Relaxed structures: I4/mmm Ca4As2O(001) on Fd-3m Ge(100)

4 cells of Ca4As2O(001) on 5 of Ge(100), with [100] along [01-3]; the film is strained by −1.3% and −1.3% in the plane and +0.8% along its normal. The learned potential PET-MAD placed the film on the substrate, for up to three pairs of terminations. DFT then relaxed up to 6 Å on each side of the interface, with the rest of the substrate held and the rest of the film rigid, and the same atoms of each slab alone.

The interface (24 As, 48 Ca, 80 Ge, 10 H and 12 O atoms), relaxed in r2SCAN+rVV10:
174
Lattice="4.0008 8.0016 0 -8.0016 4.0008 0 0 0 60.48" pbc="T T F"
H -2.807 2.016 7.821
H -1.188 2.007 7.826
H -6.807 6.016 7.821
H -5.189 6.008 7.826
H -2.807 6.016 7.821
H -1.188 6.008 7.826
H 1.194 6.016 7.821
H 2.812 6.008 7.826
H -2.807 10.017 7.821
H -1.188 10.009 7.826
Ge -3.996 2.009 8.765
Ge 0.005 2.009 8.765
Ge -3.996 6.01 8.765
Ge 0.005 6.01 8.765
Ge -3.996 10.011 8.765
Ge 0.003 0.008 10.142
Ge -3.997 4.009 10.142
Ge 0.003 4.009 10.142
Ge -3.997 8.01 10.142
Ge 0.003 8.01 10.142
Ge -5.998 4.005 11.551
Ge -1.997 4.005 11.551
Ge 2.004 4.005 11.551
Ge -1.997 8.006 11.551
Ge 2.004 8.006 11.551
Ge -1.999 2.005 12.972
Ge -6 6.005 12.972
Ge -1.999 6.005 12.972
Ge 2.001 6.005 12.972
Ge -2 10.006 12.972
Ge -4.001 2 14.389
Ge 0 2 14.389
Ge -4.001 6.001 14.389
Ge 0 6.001 14.389
Ge -4.001 10.002 14.389
Ge 0 0 15.804
Ge -4.001 4.001 15.804
Ge 0 4.001 15.804
Ge -4.001 8.002 15.804
Ge 0 8.002 15.804
Ge -6.001 4.001 17.218
Ge -2 4.001 17.218
Ge 2 4.001 17.218
Ge -2 8.002 17.218
Ge 2 8.002 17.218
Ge -2 2 18.633
Ge -6.001 6.001 18.633
Ge -2 6.001 18.633
Ge 2 6.001 18.633
Ge -2 10.002 18.633
Ge -4.001 2 20.047
Ge 0 2 20.047
Ge -4.001 6.001 20.047
Ge 0 6.001 20.047
Ge -4.001 10.002 20.047
Ge 0 0 21.462
Ge -4.001 4.001 21.462
Ge 0 4.001 21.462
Ge -4.001 8.002 21.462
Ge 0 8.002 21.462
Ge -6.001 4.001 22.876
Ge -2 4.001 22.876
Ge 2 4.001 22.876
Ge -2 8.002 22.876
Ge 2 8.002 22.876
Ge -2 2 24.291
Ge -6.001 6.001 24.291
Ge -2 6.001 24.291
Ge 2 6.001 24.291
Ge -2 10.002 24.291
Ge 0.011 1.94 25.707
Ge -3.985 2.07 25.681
Ge -4.021 5.973 25.75
Ge 0.017 6.058 25.694
Ge -4.03 9.972 25.693
Ge 0.028 4.004 27.01
Ge -4.07 8 27.131
Ge 0.066 8.113 27.078
Ge -3.997 3.968 27.229
Ge 3.941 7.922 27.157
Ge -1.994 8.049 28.364
Ge -1.879 4.056 28.515
Ge -6.088 3.877 28.582
Ge 1.918 4.017 28.574
Ge 1.977 8.083 28.713
Ge -1.465 6.132 29.686
Ge -6.486 5.936 29.843
Ge -1 2.151 29.911
Ge 1.082 6.091 29.933
Ge -1.494 9.786 29.944
Ca -7.332 3.723 31.688
Ca -5.442 7.545 31.983
Ca 0.427 9.649 32.046
Ca -1.782 5.412 32.288
As -0.721 2.511 32.548
As 1.42 6.5 32.462
As -2.587 8.731 32.48
As -4.586 4.563 32.725
Ca -4.565 9.587 34.618
Ca 0.409 4.577 34.692
Ca -6.607 5.552 34.691
O -1.614 5.564 34.709
O -5.612 7.583 34.701
Ca -0.652 7.594 34.663
Ca 2.394 8.537 34.666
Ca -1.617 10.602 34.697
Ca -2.646 3.544 34.801
Ca -3.645 6.549 34.766
O 0.389 9.54 34.776
O -3.622 11.585 34.939
As -0.616 2.567 36.794
As -4.617 4.567 36.794
As 1.384 6.568 36.794
As -2.616 8.568 36.794
Ca -1.618 5.568 37.324
Ca -5.619 7.568 37.324
Ca 0.382 9.569 37.324
Ca -3.618 11.569 37.324
Ca -0.618 2.568 39.749
Ca -4.619 4.568 39.749
Ca 1.383 6.569 39.749
Ca -2.618 8.569 39.749
As -1.618 5.567 40.28
As -5.619 7.567 40.28
As 0.382 9.568 40.28
As -3.618 11.568 40.28
O -0.618 2.568 42.404
Ca -2.619 3.567 42.406
O -4.619 4.569 42.404
Ca 0.383 4.568 42.406
Ca -6.619 5.568 42.406
Ca -3.618 6.568 42.406
O 1.383 6.569 42.404
Ca -0.618 7.568 42.406
O -2.618 8.569 42.404
Ca 2.383 8.569 42.406
Ca -4.619 9.569 42.406
Ca -1.618 10.569 42.406
As -1.616 5.568 44.531
As -5.617 7.568 44.531
As 0.384 9.568 44.531
As -3.617 11.569 44.531
Ca -0.618 2.567 45.062
Ca -4.619 4.568 45.062
Ca 1.383 6.568 45.062
Ca -2.618 8.569 45.062
Ca -1.618 5.569 47.486
Ca -5.619 7.569 47.486
Ca 0.383 9.569 47.486
Ca -3.618 11.57 47.486
As -0.618 2.566 48.018
As -4.619 4.566 48.018
As 1.383 6.567 48.018
As -2.618 8.567 48.018
Ca -2.62 3.568 50.133
Ca 0.38 4.569 50.135
Ca -6.621 5.568 50.133
Ca -3.621 6.569 50.135
Ca -0.62 7.569 50.133
Ca 2.38 8.57 50.135
Ca -4.621 9.569 50.133
Ca -1.621 10.57 50.135
O -1.619 5.567 50.18
O -5.62 7.567 50.18
O 0.382 9.568 50.18
O -3.619 11.568 50.18
As -0.617 2.565 52.263
As -4.618 4.566 52.263
As 1.383 6.566 52.263
As -2.618 8.566 52.263
Ca -1.62 5.572 52.675
Ca -5.62 7.572 52.675
Ca 0.381 9.572 52.675
Ca -3.62 11.573 52.675

The strained slab of I4/mmm Ca4As2O(001) alone (24 As, 48 Ca and 12 O atoms), relaxed in r2SCAN+rVV10:
84
Lattice="4.0008 8.0016 0 -8.0016 4.0008 0 0 0 33.6" pbc="T T F"
Ca -1.617 5.591 6.524
Ca -5.618 7.591 6.525
Ca 0.384 9.593 6.524
Ca -3.617 11.591 6.524
As -0.616 2.581 6.938
As -4.615 4.584 6.938
As 1.386 6.583 6.938
As -2.616 8.583 6.937
O -1.616 5.585 9.009
O -5.616 7.585 9.009
O 0.385 9.586 9.011
O -3.615 11.586 9.011
Ca -2.62 3.587 9.066
Ca 0.383 4.581 9.065
Ca -6.614 5.584 9.068
Ca -3.615 6.588 9.067
Ca -0.612 7.583 9.067
Ca 2.387 8.589 9.065
Ca -4.619 9.588 9.067
Ca -1.618 10.582 9.065
As -0.614 2.585 11.195
As -4.614 4.585 11.195
As 1.387 6.585 11.195
As -2.614 8.586 11.195
Ca -1.616 5.586 11.725
Ca -5.616 7.586 11.725
Ca 0.385 9.586 11.725
Ca -3.616 11.587 11.725
Ca -0.615 2.586 14.15
Ca -4.616 4.586 14.15
Ca 1.385 6.587 14.15
Ca -2.616 8.587 14.15
As -1.616 5.584 14.681
As -5.617 7.585 14.681
As 0.385 9.585 14.681
As -3.616 11.586 14.681
O -0.616 2.586 16.805
Ca -2.616 3.585 16.807
O -4.616 4.586 16.805
Ca 0.385 4.585 16.808
Ca -6.617 5.585 16.807
Ca -3.616 6.586 16.808
O 1.385 6.587 16.805
Ca -0.616 7.586 16.807
O -2.616 8.587 16.805
Ca 2.385 8.586 16.808
Ca -4.617 9.586 16.807
Ca -1.615 10.587 16.808
As -1.614 5.585 18.933
As -5.615 7.586 18.933
As 0.386 9.586 18.933
As -3.614 11.586 18.933
Ca -0.615 2.585 19.463
Ca -4.616 4.585 19.463
Ca 1.385 6.586 19.463
Ca -2.616 8.586 19.463
Ca -1.616 5.586 21.887
Ca -5.616 7.587 21.887
Ca 0.385 9.587 21.887
Ca -3.616 11.588 21.887
As -0.616 2.584 22.419
As -4.616 4.584 22.419
As 1.385 6.585 22.419
As -2.616 8.585 22.419
Ca -2.618 3.586 24.534
Ca 0.382 4.587 24.536
Ca -6.619 5.586 24.534
Ca -3.619 6.587 24.536
Ca -0.618 7.586 24.534
Ca 2.382 8.587 24.536
Ca -4.618 9.587 24.534
Ca -1.618 10.588 24.536
O -1.617 5.585 24.581
O -5.617 7.585 24.581
O 0.384 9.585 24.581
O -3.617 11.586 24.581
As -0.615 2.583 26.664
As -4.616 4.583 26.664
As 1.385 6.584 26.664
As -2.615 8.584 26.664
Ca -1.617 5.589 27.076
Ca -5.618 7.59 27.076
Ca 0.383 9.59 27.076
Ca -3.618 11.591 27.076
